Relaxed structures: F-43m GaAs(110) on Fm-3m CaO(100)

3 cells of GaAs(110) on 6 of CaO(100), with [1-1-2] along [011]; the film is strained by +3.9% and −2.0% in the plane and −0.2% along its normal. The learned potential PET-MAD placed the film on the substrate, for up to three pairs of terminations. DFT then relaxed up to 6 Å on each side of the interface, with the rest of the substrate held and the rest of the film rigid, and the same atoms of each slab alone.

The interface (36 As, 48 Ca, 36 Ga and 48 O atoms), relaxed in r2SCAN+rVV10:
168
Lattice="6.7783 0 0 0 10.1675 0 0 0 56" pbc="T T F"
Ca 1.696 1.692 7.095
Ca 5.085 1.692 7.095
O -0.001 3.386 7.126
O 3.389 3.386 7.126
Ca 1.696 5.081 7.095
Ca 5.085 5.081 7.095
O -0.001 6.775 7.126
O 3.389 6.775 7.126
Ca 1.696 8.47 7.095
Ca 5.085 8.47 7.095
O -0.001 10.165 7.126
O 3.389 10.165 7.126
O 1.694 1.694 9.471
O 5.083 1.694 9.471
Ca 0.001 3.388 9.461
Ca 3.39 3.388 9.461
O 1.694 5.084 9.471
O 5.083 5.084 9.471
Ca 0.001 6.777 9.461
Ca 3.39 6.777 9.461
O 1.694 8.473 9.471
O 5.083 8.473 9.471
Ca 0.001 10.166 9.461
Ca 3.39 10.166 9.461
O 0 0 11.852
O 3.389 0 11.852
Ca 1.695 1.695 11.852
Ca 5.084 1.695 11.852
O 0 3.389 11.852
O 3.389 3.389 11.852
Ca 1.695 5.084 11.852
Ca 5.084 5.084 11.852
O 0 6.778 11.852
O 3.389 6.778 11.852
Ca 1.695 8.473 11.852
Ca 5.084 8.473 11.852
Ca 0 0 14.249
Ca 3.389 0 14.249
O 1.695 1.695 14.249
O 5.084 1.695 14.249
Ca 0 3.389 14.249
Ca 3.389 3.389 14.249
O 1.695 5.084 14.249
O 5.084 5.084 14.249
Ca 0 6.778 14.249
Ca 3.389 6.778 14.249
O 1.695 8.473 14.249
O 5.084 8.473 14.249
O 0 0 16.645
O 3.389 0 16.645
Ca 1.695 1.695 16.645
Ca 5.084 1.695 16.645
O 0 3.389 16.645
O 3.389 3.389 16.645
Ca 1.695 5.084 16.645
Ca 5.084 5.084 16.645
O 0 6.778 16.645
O 3.389 6.778 16.645
Ca 1.695 8.473 16.645
Ca 5.084 8.473 16.645
Ca 0 0 19.042
Ca 3.389 0 19.042
O 1.695 1.695 19.042
O 5.084 1.695 19.042
Ca 0 3.389 19.042
Ca 3.389 3.389 19.042
O 1.695 5.084 19.042
O 5.084 5.084 19.042
Ca 0 6.778 19.042
Ca 3.389 6.778 19.042
O 1.695 8.473 19.042
O 5.084 8.473 19.042
O 0.018 0.005 21.41
Ca 1.697 1.696 21.436
Ca 5.094 1.7 21.446
Ca 5.09 5.076 21.352
Ca 1.691 8.476 21.435
Ca 5.082 8.472 21.415
O 3.376 10.162 21.431
O 3.424 3.424 21.455
O 6.752 3.417 21.479
Ca 1.687 5.08 21.454
O 3.419 6.748 21.462
O 6.745 6.745 21.458
O 5.106 8.461 23.648
O 1.74 1.684 23.725
O 5.07 1.713 23.722
O 1.683 5.148 23.689
Ca 6.766 0.002 23.789
Ca 3.37 3.325 23.848
O 1.674 8.458 23.765
Ca 3.417 10.153 23.829
Ca 0.025 6.819 23.87
Ca 3.317 6.856 23.869
Ca 0.088 3.318 24.002
O 5.112 4.972 24.6
Ga 4.657 5.089 26.461
As 2.335 4.061 26.621
As 4.62 7.599 26.629
As 0.161 0.727 26.715
Ga 2.265 1.746 27.286
Ga 6.752 8.539 27.253
As 5.834 4.097 28.555
Ga 1.373 4.85 28.718
As 3.691 0.595 28.823
Ga 5.903 1.615 28.753
As 1.412 7.366 28.777
Ga 3.688 8.256 28.772
As 0.247 0.671 30.736
As 2.507 4.042 30.739
Ga 4.802 4.896 30.673
Ga 2.517 1.549 30.774
As 4.786 7.402 30.768
Ga 0.266 8.323 30.757
As 3.646 0.651 32.734
Ga 5.917 1.531 32.734
As 5.906 4.04 32.734
Ga 1.398 4.92 32.734
As 1.387 7.429 32.734
Ga 3.658 8.31 32.734
As 0.257 0.651 34.728
Ga 2.528 1.531 34.728
As 2.517 4.04 34.728
Ga 4.787 4.92 34.728
As 4.776 7.429 34.728
Ga 0.268 8.31 34.728
As 3.646 0.651 36.722
Ga 5.917 1.531 36.722
As 5.906 4.04 36.722
Ga 1.398 4.92 36.722
As 1.387 7.429 36.722
Ga 3.658 8.31 36.722
As 0.257 0.651 38.717
Ga 2.528 1.531 38.717
As 2.517 4.04 38.717
Ga 4.787 4.92 38.717
As 4.776 7.429 38.717
Ga 0.268 8.31 38.717
As 3.646 0.651 40.711
Ga 5.917 1.531 40.711
As 5.906 4.04 40.711
Ga 1.398 4.92 40.711
As 1.387 7.429 40.711
Ga 3.658 8.31 40.711
As 0.257 0.651 42.705
Ga 2.528 1.531 42.705
As 2.517 4.04 42.705
Ga 4.787 4.92 42.705
As 4.776 7.429 42.705
Ga 0.268 8.31 42.705
As 3.626 0.661 44.712
Ga 5.905 1.541 44.684
As 5.886 4.051 44.712
Ga 1.386 4.931 44.684
As 1.367 7.44 44.712
Ga 3.646 8.32 44.684
As 0.259 0.634 46.679
As 2.518 4.023 46.679
As 4.777 7.413 46.679
Ga 2.531 1.515 46.772
Ga 4.791 4.904 46.772
Ga 0.272 8.294 46.772
Ga 5.574 1.76 48.251
Ga 1.055 5.149 48.251
Ga 3.315 8.539 48.251
As 3.478 0.73 48.917
As 5.738 4.119 48.917
As 1.219 7.508 48.917

The strained slab of F-43m GaAs(110) alone (36 As and 36 Ga atoms), relaxed in r2SCAN+rVV10:
72
Lattice="6.7783 0 0 0 10.1675 0 0 0 35.84" pbc="T T F"
As 0.101 0.737 6.729
As 2.36 4.127 6.729
As 4.62 7.516 6.729
Ga 2.193 1.769 7.395
Ga 4.453 5.158 7.395
Ga 6.712 8.547 7.394
Ga 5.931 1.525 8.87
Ga 1.412 4.915 8.87
Ga 3.671 8.304 8.87
As 3.654 0.642 8.96
As 5.913 4.031 8.96
As 1.394 7.421 8.96
As 0.245 0.669 10.922
As 2.504 4.058 10.922
As 4.763 7.447 10.922
Ga 2.524 1.55 10.959
Ga 4.784 4.939 10.958
Ga 0.265 8.328 10.959
As 3.652 0.659 12.934
Ga 5.923 1.539 12.934
As 5.912 4.048 12.934
Ga 1.404 4.929 12.934
As 1.393 7.437 12.934
Ga 3.663 8.318 12.934
As 0.263 0.659 14.928
Ga 2.534 1.539 14.928
As 2.522 4.048 14.928
Ga 4.793 4.929 14.928
As 4.782 7.437 14.928
Ga 0.274 8.318 14.928
As 3.652 0.659 16.922
Ga 5.923 1.539 16.923
As 5.912 4.048 16.922
Ga 1.404 4.929 16.923
As 1.393 7.437 16.922
Ga 3.663 8.318 16.923
As 0.263 0.659 18.917
Ga 2.534 1.539 18.917
As 2.522 4.048 18.917
Ga 4.793 4.929 18.917
As 4.782 7.437 18.917
Ga 0.274 8.318 18.917
As 3.652 0.659 20.911
Ga 5.923 1.539 20.911
As 5.912 4.048 20.911
Ga 1.404 4.929 20.911
As 1.393 7.437 20.911
Ga 3.663 8.318 20.911
As 0.263 0.659 22.905
Ga 2.534 1.539 22.905
As 2.522 4.048 22.905
Ga 4.793 4.929 22.905
As 4.782 7.437 22.905
Ga 0.274 8.318 22.905
As 3.632 0.67 24.912
Ga 5.911 1.549 24.884
As 5.891 4.059 24.912
Ga 1.392 4.939 24.884
As 1.373 7.448 24.912
Ga 3.652 8.328 24.884
As 0.264 0.642 26.879
As 2.524 4.032 26.879
As 4.783 7.421 26.879
Ga 2.537 1.523 26.972
Ga 4.796 4.912 26.972
Ga 0.278 8.302 26.972
Ga 5.58 1.768 28.451
Ga 1.061 5.157 28.451
Ga 3.321 8.547 28.451
As 3.484 0.738 29.117
As 5.744 4.127 29.117
As 1.225 7.516 29.117
